Relaxed structures: amorphous SiO2/HfO2 with an oxide layer of 75% In and 25% Nb

Each slab has the added oxide between SiO2 below and HfO2 above. Learned potentials melted, quenched and relaxed it. DFT then relaxed only its middle, for up to 12 steps.

A slab (Hf24In6Nb2O110Si24), relaxed in r2SCAN:
166
Lattice="10.5 0 0 0 10.5 0 0 0 29" pbc="T T F"
O 4.412 6.795 5.135
O 7.144 5.593 5.236
O 6.762 8.245 5.275
O 9.366 8.758 5.283
O 7.743 0.365 5.469
O 1.712 7.989 5.465
O 9.973 4.476 5.718
O 1.966 5.513 5.671
Si 6.051 6.814 5.65
Si 2.872 6.86 5.856
Si 7.913 9.271 5.864
O 7.751 3.126 6.014
Si 8.308 4.665 6.04
O 5.55 1.588 6.145
Si 0.274 8.526 6.103
Si 7.18 1.645 6.344
Si 0.908 4.649 6.577
O 0.64 10.018 6.594
O 3.124 0.401 6.696
O 1.903 3.441 7.1
Si 4.538 0.977 7.263
O 5.881 6.712 7.262
O 10.245 7.582 7.303
O 8.402 5.485 7.437
O 3.268 7.054 7.434
O 7.734 9.245 7.513
Si 1.796 0.036 7.566
O 4.245 4.676 7.638
O 7.498 1.3 7.922
O 0.429 5.288 8.01
Si 4.544 6.226 8.02
Si 3.195 3.532 8.112
Si 9.655 6.299 8.088
O 5.365 10.351 8.113
O 4.045 2.17 8.221
O 1.057 1.199 8.46
Si 6.973 10.341 8.471
O 2.264 9.379 8.611
O 9.157 6.824 9.472
O 4.736 6.497 9.597
O 2.931 3.938 9.661
O 7.119 9.992 10.038
Si 0.82 1.075 10.11
Si 2.298 9.29 10.198
O 10.107 0.042 10.536
O 3.717 8.742 10.626
O 2.157 0.341 10.719
O 1.085 8.423 10.837
O 0.689 2.464 10.92
Si 5.414 6.343 11.048
O 7.003 6.477 10.958
Si 8.599 6.761 10.956
Si 3.543 3.848 11.151
O 6.794 1.755 11.285
Si 6.835 0.19 11.509
O 4.902 4.817 11.478
Si 10.3 9.201 11.503
O 4.143 2.433 11.608
O 9.054 8.177 11.568
O 9.29 5.514 11.665
O 2.28 4.299 12.063
Si 4.293 8.83 12.128
O 5.315 10.137 12.093
O 4.971 7.368 12.234
Si 1.154 3.146 12.334
In 6.092 3.143 12.562
O 7.84 10.21 12.643
O 0.193 9.633 13.024
O 10.419 3.788 13.101
Si 9.109 4.786 13.103
In 3.8 0.997 13.212
O 7.757 3.967 13.249
O 3.131 9.316 13.169
O 1.923 2.068 13.338
In 9 0.149 14.183
O 4.959 2.497 14.19
O 9.148 5.93 14.244
In 1.336 8.692 14.563
O 4.1 6.132 14.825
O 10.179 1.609 14.914
O 4.639 10.449 15.021
O 1.142 6.612 15.073
In 1.506 2.505 15.359
O 7.651 1.366 15.521
O 9.938 9.174 15.483
O 10.479 3.947 15.819
Nb 2.784 6.04 15.909
In 5.772 2.017 16.029
Hf 9.67 5.659 16.115
O 2.187 0.669 16.277
O 2.537 4.119 16.332
O 2.677 8.335 16.293
O 8.067 4.241 16.421
Hf 9.099 2.456 16.466
Nb 3.921 10.021 16.631
Si 9.62 9.58 17.043
O 9.835 0.652 17.348
O 8.115 9.149 17.309
O 4.642 1.001 17.528
O 5.584 3.308 17.681
O 8.477 6.334 17.721
O 0.583 6.013 17.847
O 5.187 8.95 17.758
O 3.128 6.152 17.904
O 0.395 9.098 17.918
O 0.377 2.756 17.957
O 5.953 6.128 18.181
Hf 1.258 0.762 18.283
Hf 7.197 4.46 18.28
O 8.184 2.495 18.39
Hf 1.9 4.2 18.426
Hf 7.128 7.821 18.403
Hf 1.888 7.816 18.507
O 2.774 9.852 18.627
O 2.71 2.247 18.728
Hf 4.631 2.59 19.391
Hf 4.537 6.058 19.627
Hf 9.7 6.295 19.603
Hf 9.699 2.771 19.693
O 3.412 4.38 19.705
Hf 4.535 9.486 19.688
O 8.605 4.563 19.75
O 8.406 7.716 19.848
O 3.367 7.742 19.868
O 0.419 1.056 20.036
O 0.617 4.314 20.029
O 5.875 4.263 20.043
O 5.42 0.816 20.061
O 0.75 7.534 20.07
O 5.835 7.936 20.079
O 9.865 2.588 21.733
O 9.864 6.087 21.733
O 9.864 9.587 21.733
O 4.611 2.589 21.757
O 4.61 6.088 21.756
O 4.61 9.588 21.757
O 1.893 2.581 21.942
O 7.138 2.59 21.94
O 1.892 6.083 21.939
O 7.137 6.088 21.941
O 1.893 9.583 21.942
O 7.135 9.589 21.943
Hf 0.779 0.832 22.221
Hf 6.023 0.839 22.238
Hf 0.778 4.332 22.218
Hf 6.023 4.338 22.239
Hf 0.778 7.833 22.218
Hf 6.023 7.837 22.238
Hf 3.358 2.582 23.34
Hf 8.615 2.587 23.32
Hf 3.357 6.082 23.338
Hf 8.615 6.086 23.32
Hf 3.358 9.582 23.34
Hf 8.614 9.587 23.32
O 4.653 0.836 23.712
O 9.906 0.837 23.688
O 4.654 4.336 23.714
O 9.909 4.334 23.689
O 4.654 7.834 23.713
O 9.908 7.838 23.687
O 2.21 0.832 23.761
O 7.467 0.84 23.755
O 2.211 4.332 23.756
O 7.469 4.339 23.756
O 2.21 7.832 23.756
O 7.468 7.837 23.755

A slab (Hf24In6Nb2O110Si24), relaxed in r2SCAN:
166
Lattice="10.5 0 0 0 10.5 0 0 0 29" pbc="T T F"
O 4.008 6.889 5.108
O 0.987 2.714 5.246
O 1.86 5.415 5.235
O 1.375 8.033 5.292
O 0.278 0.039 5.439
O 5.607 4.732 5.479
O 6.736 7.254 5.493
O 9.162 8.438 5.646
Si 2.464 6.873 5.705
O 5.872 1.86 5.829
Si 5.41 6.345 5.802
Si 0.933 4.253 5.868
Si 0.179 8.973 5.945
O 9.908 4.815 5.973
Si 1.073 1.298 6.098
O 6.916 9.828 6.092
O 2.594 0.757 6.319
Si 6.163 3.413 6.296
O 7.766 3.491 6.314
Si 7.649 8.38 6.284
Si 6.219 0.589 6.826
Si 8.824 4.387 7.114
O 2.664 7.051 7.325
O 1.383 4.031 7.397
O 5.21 6.527 7.401
O 4.829 0.07 7.522
O 0.377 8.959 7.544
O 0.527 1.597 7.628
Si 3.307 0.58 7.774
O 5.564 3.476 7.796
O 8.032 5.595 7.794
O 7.292 1.156 7.938
O 7.77 8.082 7.894
Si 3.836 6.4 8.252
O 3.392 2.081 8.397
Si 0.557 3.048 8.376
O 9.531 3.603 8.354
O 3.46 4.846 8.375
Si 4.21 3.451 8.66
O 2.446 10.055 8.736
Si 7.921 6.794 8.874
Si 1.06 9.285 8.957
O 6.594 1.535 9.184
O 4.084 7.092 9.679
O 9.232 6.856 9.826
O 1.138 7.894 9.809
O 0.883 2.797 9.935
O 6.672 6.589 9.878
O 0.24 10.289 9.933
O 4.582 3.512 10.217
O 8.849 2.192 10.491
Si 7.441 1.428 10.616
Si 5.333 6.929 10.718
Si 10.425 7.386 10.786
Si 10.312 2.471 11.133
O 7.363 10.37 11.121
O 2.534 4.607 11.548
O 5.537 8.338 11.481
Si 4.114 4.266 11.555
Si 0.261 10.083 11.56
O 4.948 5.674 11.71
O 9.939 8.663 11.68
O 6.672 2.282 11.774
O 0.478 6.237 11.777
O 10.483 1.137 12.029
Si 6.233 9.665 12.108
O 0.05 3.704 12.169
O 5.073 0.336 12.33
O 1.698 9.876 12.318
Si 1.159 4.894 12.352
O 4.367 3.105 12.678
Si 5.44 1.88 12.755
O 6.955 9.268 13.487
O 1.604 4.993 13.927
O 10.123 10.048 13.977
O 7.266 4.59 14.056
Nb 1.475 10.255 14.197
O 5.863 1.811 14.335
O 2.569 1.21 14.64
O 2.414 8.771 14.734
In 7.834 2.824 14.801
O 4.842 7.038 15.195
In 6.584 8.402 15.232
In 5.927 5.177 15.439
In 9.141 0.506 15.519
O 4.038 3.9 15.494
In 4.274 1.572 15.694
Nb 2.329 4.646 15.675
O 4.787 9.933 16.139
O 1.145 3.376 16.2
Hf 3.551 8.204 16.177
O 0.603 10.416 16.243
O 2.226 6.488 16.314
O 7.495 9.913 16.435
O 6.744 3.47 16.558
O 7.005 6.789 16.577
O 4.888 1.529 17.821
O 2.732 4.49 17.837
O 2.383 8.731 17.846
Hf 6.089 10.147 17.9
O 2.279 1.389 18.023
O 4.873 8.258 18.002
O 10.188 1.577 18.104
O 0.032 4.962 18.146
In 1.11 6.787 18.093
O 10.265 8.41 18.107
Hf 0.929 10.264 18.175
Hf 1.202 3.148 18.287
O 5.395 4.989 18.309
Hf 6.276 3.032 18.384
Hf 6.313 6.84 18.461
O 7.281 1.139 18.705
O 7.237 8.771 18.935
O 7.944 3.475 19.41
O 7.973 6.432 19.455
Hf 3.571 1.378 19.625
Hf 8.984 1.612 19.638
Hf 3.738 4.895 19.571
O 2.608 6.649 19.551
Hf 9.038 8.307 19.647
Hf 3.577 8.495 19.649
Hf 9.295 4.962 19.688
O 2.52 3.166 19.911
O 2.364 10.179 19.911
O 4.967 10.207 19.91
O 9.947 10.225 19.974
O 5.042 3.089 20.084
O 10.37 3.17 20.122
O 10.355 6.73 20.179
O 5.045 6.775 20.164
O 3.871 1.44 21.774
O 9.121 1.443 21.762
O 3.87 4.939 21.774
O 9.124 4.945 21.759
O 3.867 8.447 21.774
O 9.121 8.454 21.759
O 1.153 1.444 21.965
O 6.399 1.441 21.968
O 1.153 4.941 21.961
O 6.399 4.944 21.96
O 1.15 8.445 21.967
O 6.396 8.444 21.961
Hf 0.038 3.192 22.244
Hf 0.04 6.693 22.243
Hf 0.036 10.196 22.247
Hf 5.285 3.192 22.254
Hf 5.284 6.693 22.254
Hf 5.282 10.193 22.257
Hf 7.875 4.944 23.344
Hf 7.874 8.444 23.346
Hf 2.622 1.441 23.36
Hf 7.876 1.442 23.35
Hf 2.621 4.939 23.358
Hf 2.62 8.443 23.36
O 3.919 3.188 23.73
O 9.169 3.195 23.715
O 3.919 6.691 23.73
O 9.172 6.696 23.712
O 3.918 10.192 23.735
O 9.17 10.196 23.723
O 1.474 3.193 23.781
O 6.729 3.196 23.775
O 1.477 6.69 23.776
O 6.73 6.695 23.774
O 1.475 10.194 23.781
O 6.728 10.191 23.779

A slab (Hf24In6Nb2O110Si24), relaxed in r2SCAN:
166
Lattice="10.5 0 0 0 10.5 0 0 0 29" pbc="T T F"
O 7.545 0.778 5.256
O 10.329 0.141 5.372
O 1.851 8.677 5.484
O 4.796 1.503 5.6
O 2.276 0.732 5.75
O 2.401 5.958 5.702
O 6.737 3.185 5.768
Si 8.825 0.057 5.984
Si 6.364 1.635 6.013
O 4.416 7.71 5.985
O 8.548 8.969 5.979
Si 2.773 7.508 6.137
Si 1.202 10.078 6.077
O 6.147 5.694 6.18
O 2.776 3.269 6.26
Si 3.366 1.736 6.367
O 0.393 4.509 6.716
Si 2.027 4.667 6.67
Si 6.69 4.343 6.88
O 9.346 6.672 6.92
Si 5.548 6.995 6.941
Si 8.456 7.984 7.245
O 8.212 4.478 7.423
O 8.913 0.657 7.516
Si 9.656 5.201 7.531
O 6.854 7.806 7.453
O 6.475 1.238 7.595
O 2.497 7.604 7.737
O 0.888 9.844 7.668
O 3.584 1.217 7.882
O 5.593 3.934 8.023
O 2.55 5.073 8.158
O 4.798 6.534 8.302
O 9.142 8.653 8.55
Si 7.773 1.135 8.579
Si 3.217 6.475 8.648
Si 0.05 9.358 8.97
O 10.115 5.268 9.079
Si 4.059 1.123 9.435
O 7.369 10.347 9.498
O 8.411 2.174 9.588
Si 5.37 3.854 9.612
O 10.284 0.217 9.847
O 4.819 10.213 9.775
O 5.081 2.288 9.895
O 0.865 8.408 9.955
O 4.247 4.863 10.105
O 0.195 2.883 10.24
O 3.084 7.163 10.178
O 6.74 4.269 10.341
Si 6.223 9.7 10.415
O 2.832 1.187 10.509
Si 9.721 1.604 10.458
Si 10.246 4.427 10.48
O 6.189 8.06 10.616
Si 2.048 8.17 10.998
O 0.942 5.059 11.316
O 8.975 4.557 11.484
In 4.777 6.284 11.479
O 2.838 9.402 11.63
Si 7.394 4.374 11.818
Si 3.047 0.484 11.973
O 9.272 1.382 11.965
O 6.681 10.105 11.98
O 1.454 7.385 12.273
O 6.771 5.788 12.443
O 3.247 5.407 12.512
Si 1.733 5.788 12.473
In 6.955 8.085 12.572
O 4.39 0.849 12.731
O 7.025 3.156 12.777
O 1.872 0.902 13.05
In 6.269 1.339 13.274
O 5.013 7.463 13.274
In 9.636 0.98 13.859
O 1.19 5.541 14.033
Si 2.11 1.572 14.531
O 7.421 7.683 14.526
O 7.709 0.64 14.691
O 0.605 2.313 14.672
O 3.197 2.731 14.717
O 10.017 9.678 14.708
Nb 5.752 6.497 14.814
O 3.903 5.543 14.918
Si 2.337 5.839 15.141
O 6.161 4.803 15.44
O 5.779 2.142 15.54
O 2.211 0.459 15.713
In 8.307 9.025 15.876
In 1.042 9.077 15.946
Hf 4.42 3.689 15.969
O 2.175 7.245 15.976
O 8.793 2.859 16.151
Hf 0.176 3.598 16.239
O 2.062 4.721 16.312
O 5.39 7.34 16.371
Nb 7.3 1.802 16.608
O 9.911 7.781 16.586
O 7.698 0.072 17.359
O 0.855 2.469 17.572
O 3.829 2.612 17.618
O 0.051 4.972 17.748
O 4.287 5.092 17.717
O 7.55 7.967 17.677
O 0.865 10.126 17.75
O 3.987 10.336 17.833
Hf 2.431 1.011 18.028
O 7.622 5.459 18.042
Hf 2.351 6.29 17.961
O 6.711 2.715 18.125
Hf 5.866 6.582 18.22
Hf 9.316 6.689 18.179
O 3.76 7.477 18.594
O 0.935 7.39 18.74
Hf 3.928 3.777 19.316
Hf 7.584 9.382 19.294
O 9.267 2.713 19.387
Hf 0.465 3.617 19.408
Hf 7.732 3.973 19.424
Hf 4.282 9.269 19.419
Hf 0.383 9.226 19.468
O 2.303 2.477 19.634
O 2.344 5.059 19.639
O 5.985 7.982 19.614
O 9.166 8.02 19.628
O 5.76 4.934 19.831
O 9.393 5.217 19.924
O 2.33 10.211 19.85
O 5.904 10.485 19.886
O 9.306 10.452 19.877
O 0.581 3.987 21.527
O 4.082 3.986 21.525
O 7.584 3.988 21.523
O 0.574 9.238 21.52
O 4.083 9.237 21.52
O 7.593 9.238 21.52
O 0.581 1.265 21.714
O 4.082 1.262 21.716
O 7.584 1.265 21.711
O 0.58 6.513 21.716
O 4.081 6.511 21.717
O 7.582 6.514 21.712
Hf 5.835 0.149 22.001
Hf 9.332 0.146 22.005
Hf 2.329 0.151 22.003
Hf 2.329 5.397 22.01
Hf 5.832 5.398 22.007
Hf 9.33 5.396 22.007
Hf 0.581 2.731 23.109
Hf 4.083 2.734 23.106
Hf 7.584 2.732 23.105
Hf 0.579 7.985 23.104
Hf 4.082 7.984 23.103
Hf 7.584 7.984 23.103
O 2.332 1.585 23.53
O 5.833 1.585 23.529
O 9.332 1.581 23.532
O 2.332 4.027 23.482
O 5.834 4.026 23.478
O 9.328 4.024 23.481
O 2.33 6.838 23.532
O 5.832 6.836 23.53
O 9.329 6.832 23.532
O 2.328 9.277 23.471
O 5.834 9.277 23.471
O 9.332 9.276 23.483

A slab (Hf24In6Nb2O110Si24), relaxed in r2SCAN:
166
Lattice="10.5 0 0 0 10.5 0 0 0 29" pbc="T T F"
O 6.318 6.711 5.134
O 3.939 5.173 5.157
O 8.316 8.392 5.312
O 1.421 1.264 5.388
O 9.181 1.003 5.454
O 1.202 4.577 5.452
O 3.978 0.631 5.589
O 5.67 9.144 5.621
O 0.269 9.429 5.589
O 8.992 4.563 5.651
O 10.44 6.802 5.66
O 6.534 1.057 5.813
Si 5.37 5.598 5.826
Si 6.825 8.054 5.895
Si 0.126 0.5 5.971
O 6.305 4.277 5.982
Si 2.709 4.539 6.045
Si 9.786 8.22 6.019
Si 10.389 5.257 6.133
Si 5.329 0.082 6.263
Si 2.78 1.459 6.257
O 3.137 3.019 6.342
Si 7.97 1.132 6.535
Si 7.769 4.099 6.64
O 8.038 2.604 7.171
O 4.993 6.322 7.226
O 2.613 5.385 7.429
O 7.034 8.044 7.524
O 0.086 0.824 7.584
O 9.595 8.329 7.634
O 8.042 10.459 7.647
O 2.591 0.856 7.758
O 10.423 5.112 7.767
O 5.168 0.045 7.886
O 7.86 4.992 7.99
Si 8.206 8.943 8.213
Si 3.793 6.082 8.269
Si 1.27 0.757 8.685
Si 9.235 4.966 8.86
O 3.067 7.219 9.172
O 4.468 5.045 9.332
Si 5.403 0.111 9.502
O 1.199 9.858 9.516
O 1.439 1.924 9.785
O 9.484 3.702 9.771
O 8.847 6.21 9.825
O 8.422 9.24 9.793
O 6.816 0.809 9.859
O 5.499 9.078 10.132
O 4.371 1.17 10.244
O 9.349 1.229 10.361
O 0.675 6.808 10.499
Si 8.125 0.197 10.578
Si 2.257 6.99 10.597
Si 4.474 5.237 10.936
Si 9.312 2.744 11.05
Si 1.245 9.503 11.088
O 5.329 6.579 11.337
Nb 9.342 7.201 11.313
Si 1.454 1.936 11.409
O 2.956 5.718 11.354
Si 5.934 8.102 11.417
O 2.429 8.441 11.391
Si 4.391 2.192 11.543
O 4.943 3.747 11.481
O 7.516 7.76 11.599
O 10.313 8.942 11.678
O 0.227 2.844 11.88
O 8.014 3.009 11.925
O 1.337 0.377 11.966
O 2.859 2.439 11.983
O 7.934 0.061 12.166
O 5.19 1.306 12.703
O 5.392 8.975 12.678
O 9.63 6.263 12.846
In 9.754 10.038 13.431
In 7.492 1.813 13.526
Si 5.103 10.323 13.542
O 9.562 1.439 14
O 8.393 8.664 14.091
O 3.674 10.086 14.235
O 0.655 8.598 14.498
O 6.279 0.131 14.62
In 9.614 7.133 14.723
Hf 2.424 8.992 15.321
O 7.457 2.876 15.351
In 7.473 9.31 15.791
In 9.591 2.211 15.909
O 0.624 3.557 16.106
O 3.849 3.633 16.108
O 8.412 7.213 16.336
O 3.176 7.464 16.257
O 8.727 0.331 16.445
In 5.768 3.16 16.576
O 2.101 10.007 16.877
Hf 2.23 3.849 17.179
O 1.664 5.83 17.743
O 6.694 4.688 17.849
O 4.808 1.63 17.893
O 7.093 9.095 17.864
O 2.058 1.984 17.989
O 4.231 5.574 18.109
O 7.274 2.05 18.186
O 9.746 2.108 18.173
Nb 3.229 7.089 18.155
O 4.207 8.926 18.221
O 9.704 9.018 18.239
Hf 3.269 0.385 18.295
O 9.422 5.491 18.284
Hf 8.512 7.349 18.339
Hf 8.447 0.3 18.464
Hf 8.351 3.731 18.697
O 1.669 3.909 19.369
Hf 0.55 5.569 19.536
O 6.911 7.112 19.504
O 1.799 7.51 19.484
Hf 0.725 2.086 19.589
Hf 5.658 5.309 19.603
Hf 5.744 8.925 19.576
O 1.765 0.177 19.691
Hf 5.81 1.95 19.684
Hf 0.534 9.08 19.732
O 6.957 0.13 19.859
O 4.45 0.269 20.086
O 9.751 0.317 20.095
O 4.552 3.641 20.087
O 4.449 7.181 20.055
O 9.765 7.285 20.102
O 7.085 3.747 20.176
O 9.822 3.758 20.155
O 0.407 1.979 21.754
O 5.657 1.98 21.756
O 0.407 5.489 21.752
O 5.657 5.485 21.756
O 0.409 8.986 21.753
O 5.658 8.986 21.756
O 3.13 1.989 21.95
O 8.379 1.99 21.95
O 8.379 5.489 21.948
O 3.13 8.988 21.949
O 8.381 8.987 21.949
O 3.13 5.489 21.951
Hf 4.245 0.238 22.239
Hf 9.495 0.239 22.237
Hf 4.244 3.739 22.243
Hf 9.493 3.74 22.239
Hf 4.245 7.24 22.24
Hf 9.495 7.239 22.237
Hf 1.659 1.986 23.339
Hf 6.91 1.986 23.34
Hf 1.659 5.488 23.338
Hf 6.91 5.488 23.341
Hf 1.659 8.987 23.338
Hf 6.911 8.987 23.34
O 0.366 0.238 23.71
O 5.617 0.239 23.712
O 0.367 3.74 23.708
O 5.617 3.738 23.714
O 0.366 7.24 23.71
O 5.617 7.242 23.712
O 2.807 0.238 23.763
O 8.058 0.237 23.763
O 2.807 3.738 23.766
O 8.058 3.74 23.766
O 2.807 7.238 23.764
O 8.058 7.236 23.765

A slab (Hf24In6Nb2O110Si24), relaxed in r2SCAN:
166
Lattice="10.5 0 0 0 10.5 0 0 0 29" pbc="T T F"
O 1.486 5.811 5.052
O 1.448 0.438 5.346
O 2.027 2.975 5.308
O 0.643 8.482 5.409
O 9.312 0.175 5.727
O 3.98 1.221 5.723
O 10.128 4.132 5.805
Si 1.259 4.335 5.766
O 6.756 0.891 5.889
Si 2.407 1.551 6.042
Si 1.515 7.2 5.961
O 5.111 9.277 5.97
Si 0.287 9.986 5.968
O 3.102 7.544 6.175
Si 5.26 0.381 6.294
Si 8.188 0.898 6.701
Si 4.492 8.036 6.853
O 8.543 2.497 7.028
O 7.865 5.227 6.982
O 5.612 6.841 7.049
Si 9.067 4.085 7.061
O 1.867 4.511 7.269
O 0.76 6.857 7.367
O 0.387 9.993 7.591
O 2.063 1.444 7.672
Si 6.961 6.324 7.847
O 5.217 0.581 7.895
O 8.077 10.421 8.046
Si 0.943 5.465 8.189
O 10.018 4.666 8.312
O 7.754 7.709 8.28
O 4.125 8.691 8.31
Si 0.948 0.635 8.592
Si 7.724 9.155 9
Si 4.861 9.972 9.003
O 10.252 1.647 9.107
O 6.623 5.534 9.199
O 1.638 5.556 9.619
O 6.232 9.377 9.551
O 8.039 3.257 9.671
O 1.564 0.08 9.979
Si 6.918 4.31 10.209
Si 9.31 2.36 10.272
O 4.095 10.412 10.346
O 8.57 9.225 10.381
O 5.477 3.654 10.489
Si 2.637 9.987 11.015
O 8.574 1.215 11.152
O 2.362 8.418 11.21
O 10.167 3.247 11.28
In 0.798 4.883 11.334
O 7.5 5.008 11.578
Si 8.203 10.228 11.62
O 0.232 6.764 11.831
In 4.238 3.951 11.996
O 6.618 10.241 12.076
O 3.012 0.168 12.447
O 2.295 3.716 12.447
Si 1.481 7.613 12.352
Nb 4.955 0.409 12.734
O 5.022 2.188 12.816
O 9.095 9.77 12.866
Si 7.25 5.186 13.134
O 2.478 6.586 13.124
O 5.597 5.055 13.427
O 1.014 8.794 13.372
O 7.786 6.563 13.714
O 7.851 3.962 14.011
Si 10.132 9.311 14.002
O 5.057 0.049 14.509
In 1.835 3.407 14.482
O 1.019 5.381 14.696
O 7.798 1.414 14.796
O 3.511 4.878 14.84
Si 2.536 6.32 14.807
O 9.501 8.129 14.89
O 10.443 0.044 15.001
O 3.672 7.526 14.978
Si 7.281 2.911 15.105
Si 5.116 4.851 15.055
Si 8.1 7.362 15.113
O 5.678 3.289 15.367
O 6.906 8.378 15.437
O 0.017 3.012 15.499
Hf 9.489 1.42 15.966
O 5.667 5.98 15.991
In 4.277 1.121 16.089
O 2.773 2.486 16.05
Hf 5.057 8.023 16.236
In 10.194 4.992 16.299
O 8.466 6.282 16.308
O 8.069 3.099 16.51
O 2.117 6.459 16.476
O 4.03 9.714 16.876
O 9.176 0.931 17.932
O 1.178 4.558 17.938
O 4.106 7.393 17.994
O 1.337 1.155 18.062
O 4.045 1.542 18.118
O 6.519 8.155 18.057
O 6.665 1.104 18.189
O 3.69 4.649 18.216
O 9.125 4.68 18.188
O 6.582 4.647 18.283
Nb 2.447 6.302 18.305
O 1.547 8.103 18.349
O 9.059 8.182 18.305
In 2.511 9.936 18.341
Hf 2.481 2.895 18.375
Hf 7.633 2.946 18.541
Hf 7.763 6.391 18.465
Hf 7.719 9.822 18.589
Hf 5.175 1.118 19.73
Hf 10.442 1.091 19.663
Hf 10.403 4.582 19.735
Hf 5.075 4.663 19.711
Hf 5.089 8.058 19.699
Hf 10.485 8.126 19.719
O 1.038 6.27 19.792
O 1.012 2.873 19.873
O 6.271 6.427 19.945
O 6.197 2.877 19.992
O 3.782 9.845 20.035
O 6.277 9.815 19.971
O 0.948 9.909 19.979
O 8.962 2.827 20.078
O 8.98 6.335 20.139
O 3.66 2.889 20.153
O 3.672 6.383 20.166
O 8.938 9.994 20.159
O 4.841 1.12 21.816
O 10.088 1.129 21.804
O 4.845 4.622 21.814
O 10.09 4.627 21.808
O 4.846 8.114 21.819
O 10.093 8.123 21.808
O 2.315 1.115 22
O 7.561 1.13 22.008
O 2.315 4.614 22.002
O 7.563 4.632 22.013
O 2.319 8.113 22.007
O 7.563 8.126 22.011
Hf 3.431 2.866 22.293
Hf 8.677 2.879 22.293
Hf 3.433 6.363 22.297
Hf 8.679 6.378 22.297
Hf 3.431 9.866 22.298
Hf 8.676 9.879 22.291
Hf 0.841 1.117 23.388
Hf 6.093 1.125 23.401
Hf 0.842 4.615 23.391
Hf 6.092 4.625 23.403
Hf 0.843 8.115 23.392
Hf 6.094 8.122 23.406
O 1.99 2.863 23.815
O 4.798 2.874 23.77
O 7.241 2.876 23.823
O 10.049 2.875 23.764
O 1.988 6.362 23.816
O 4.795 6.366 23.779
O 7.241 6.378 23.829
O 10.047 6.373 23.77
O 1.986 9.865 23.815
O 4.795 9.872 23.777
O 7.238 9.876 23.82
O 10.046 9.878 23.762
